Relaxed point defects in ThPt3Al2 (P6/mmm)

Each is one defect in a periodic cell, named by the atoms that it adds and removes. Nearby atoms may have rearranged, and its site needn't be the most stable one. Unless it was free, the lattice is the bulk crystal's, which may come from another functional.

One Pt vacancy (Al18Pt26Th9), relaxed in r2SCAN:
53
Lattice="0 9.6208 0 8.3318 -4.8104 0 0 0 -12.0542" pbc="T T T"
Th 0.014 0 -11.989
Th 5.541 0 -11.989
Al 2.777 1.639 -12.004
Al 0.047 3.224 -12.042
Al 5.507 3.224 -12.042
Al 0.047 6.397 -12.042
Al 5.507 6.397 -12.042
Al 2.777 7.982 -12.004
Pt 6.943 -2.405 -10.045
Pt 4.208 -2.22 -10.045
Pt 1.347 2.22 -10.045
Pt 4.208 2.22 -10.045
Pt 6.943 2.405 -10.045
Pt 0.087 4.81 -10.045
Pt 5.468 4.81 -10.045
Pt 1.347 7.401 -10.045
Th 0.014 0 -8.101
Th 5.541 0 -8.101
Al 2.777 1.639 -8.087
Al 2.777 7.982 -8.087
Al 0.047 3.224 -8.048
Al 5.507 3.224 -8.048
Th 2.777 4.81 -8.014
Al 0.047 6.397 -8.048
Al 5.507 6.397 -8.048
Pt 2.777 0 -6.229
Pt 6.943 -2.405 -6.117
Pt 6.943 2.405 -6.117
Pt 8.314 0 -5.986
Pt 1.399 2.427 -5.966
Pt 4.156 2.427 -5.966
Pt 5.572 4.81 -5.986
Pt 1.399 7.193 -5.966
Pt 4.156 7.193 -5.966
Al 5.615 -3.175 -4.018
Al 8.271 -1.636 -4.018
Al 2.777 -1.495 -4.018
Th 5.567 0 -4.018
Al 2.777 1.495 -4.018
Al 8.271 1.636 -4.018
Al 5.615 3.175 -4.018
Th 2.777 4.81 -4.018
Th 8.32 4.81 -4.018
Pt 8.314 0 -2.05
Pt 1.399 2.427 -2.07
Pt 4.156 2.427 -2.07
Pt 5.572 4.81 -2.05
Pt 1.399 7.193 -2.07
Pt 4.156 7.193 -2.07
Pt 6.943 -2.405 -1.919
Pt 6.943 2.405 -1.919
Pt 2.777 0 -1.807
Th 2.777 4.81 -0.023
